Relaxed surfaces of HfW2 (Fd-3m)

Miller indices refer to the conventional cell with roughly a = 7.6 Å. A slab's termination, or an adsorbate's site, needn't be the most stable one. Unless it was free, the lattice is the bulk crystal's, which may come from another functional.

A (110) slab (6 Hf and 12 W atoms), relaxed in r2SCAN with the first 10 atoms held:
18
Lattice="5.3647 0 0 0 7.5869 0 0 0 21.7059" pbc="T T F"
W 0 3.793 6.366
W 2.682 3.793 6.366
Hf 1.341 1.019 6.455
Hf 4.024 6.568 6.455
W 4.024 1.916 7.562
W 1.341 5.67 7.562
W 0 0 8.932
W 2.682 0 8.932
Hf 1.341 2.845 8.932
Hf 4.024 4.742 8.932
W 4.024 1.899 10.312
W 1.341 5.688 10.312
Hf 1.341 0.949 11.548
Hf 4.024 6.638 11.548
W 0 3.793 11.681
W 2.682 3.793 11.681
W 4.024 1.787 12.767
W 1.341 5.8 12.767

A (110) slab (6 Hf and 12 W atoms), relaxed in r2SCAN with the first 8 atoms held:
18
Lattice="5.3647 0 0 0 7.5869 0 0 0 21.7059" pbc="T T F"
W 4.024 1.79 6.465
W 1.341 5.797 6.465
W 0 3.793 7.55
W 2.682 3.793 7.55
Hf 1.341 0.948 7.671
Hf 4.024 6.639 7.671
W 4.024 1.897 8.932
W 1.341 5.69 8.932
W 0 0 10.332
W 2.682 0 10.332
Hf 1.341 2.87 10.273
Hf 4.024 4.717 10.273
W 4.024 1.923 11.659
W 1.341 5.664 11.659
Hf 1.341 1.042 12.779
Hf 4.024 6.545 12.779
W 0 3.793 12.857
W 2.682 3.793 12.857

A (110) slab with N added as an adsorbate (6 Hf, 1 N and 12 W atoms), relaxed in r2SCAN with the first 10 atoms held:
19
Lattice="5.3647 0 0 0 7.5869 0 0 0 21.7059" pbc="T T F"
W 0 3.793 6.366
W 2.682 3.793 6.366
Hf 1.341 1.019 6.455
Hf 4.024 6.568 6.455
W 4.024 1.916 7.562
W 1.341 5.67 7.562
W 0 0 8.932
W 2.682 0 8.932
Hf 1.341 2.845 8.932
Hf 4.024 4.742 8.932
W 4.017 1.902 10.335
W 1.347 5.685 10.335
Hf 1.306 0.986 11.561
Hf 4.059 6.601 11.561
W 0 3.793 11.665
W 2.682 3.793 11.723
W 3.853 1.605 12.809
W 1.512 5.982 12.809
N 2.682 0 13.035

A (110) slab with N added as an adsorbate (6 Hf, 1 N and 12 W atoms), relaxed in r2SCAN with the first 8 atoms held:
19
Lattice="5.3647 0 0 0 7.5869 0 0 0 21.7059" pbc="T T F"
W 4.024 1.79 6.465
W 1.341 5.797 6.465
W 0 3.793 7.55
W 2.682 3.793 7.55
Hf 1.341 0.948 7.671
Hf 4.024 6.639 7.671
W 4.024 1.897 8.932
W 1.341 5.69 8.932
Hf 1.341 2.877 10.245
Hf 4.024 4.724 10.266
W 2.686 7.577 10.328
W 5.361 7.577 10.328
W 4.024 1.91 11.635
W 1.341 5.634 11.677
Hf 1.341 1.054 12.83
Hf 4.023 6.546 12.779
W 2.736 3.813 12.927
W 5.312 3.813 12.927
N 1.341 2.836 13.899

A (110) slab with O added as an adsorbate (6 Hf, 1 O and 12 W atoms), relaxed in r2SCAN with the first 8 atoms held:
19
Lattice="5.3647 0 0 0 7.5869 0 0 0 21.7059" pbc="T T F"
W 4.024 1.79 6.465
W 1.341 5.797 6.465
W 0 3.793 7.55
W 2.682 3.793 7.55
Hf 1.341 0.948 7.671
Hf 4.024 6.639 7.671
W 4.024 1.897 8.932
W 1.341 5.69 8.932
Hf 1.341 2.877 10.259
Hf 4.024 4.731 10.271
W 2.686 7.578 10.327
W 5.361 7.578 10.327
W 4.024 1.905 11.642
W 1.341 5.651 11.685
Hf 1.341 1.068 12.822
Hf 4.024 6.541 12.767
W 2.742 3.808 12.906
W 5.305 3.808 12.906
O 1.342 2.788 13.995

A (110) slab with O added as an adsorbate (6 Hf, 1 O and 12 W atoms), relaxed in r2SCAN with the first 10 atoms held:
19
Lattice="5.3647 0 0 0 7.5869 0 0 0 21.7059" pbc="T T F"
W 0 3.793 6.366
W 2.682 3.793 6.366
Hf 1.341 1.019 6.455
Hf 4.024 6.568 6.455
W 4.024 1.916 7.562
W 1.341 5.67 7.562
W 0 0 8.932
W 2.682 0 8.932
Hf 1.341 2.845 8.932
Hf 4.024 4.742 8.932
W 4.021 1.903 10.314
W 1.344 5.684 10.314
Hf 1.306 0.987 11.57
Hf 4.059 6.6 11.57
W 0 3.793 11.693
W 2.682 3.793 11.703
W 3.916 1.688 12.768
W 1.449 5.899 12.768
O 2.682 0 13.031
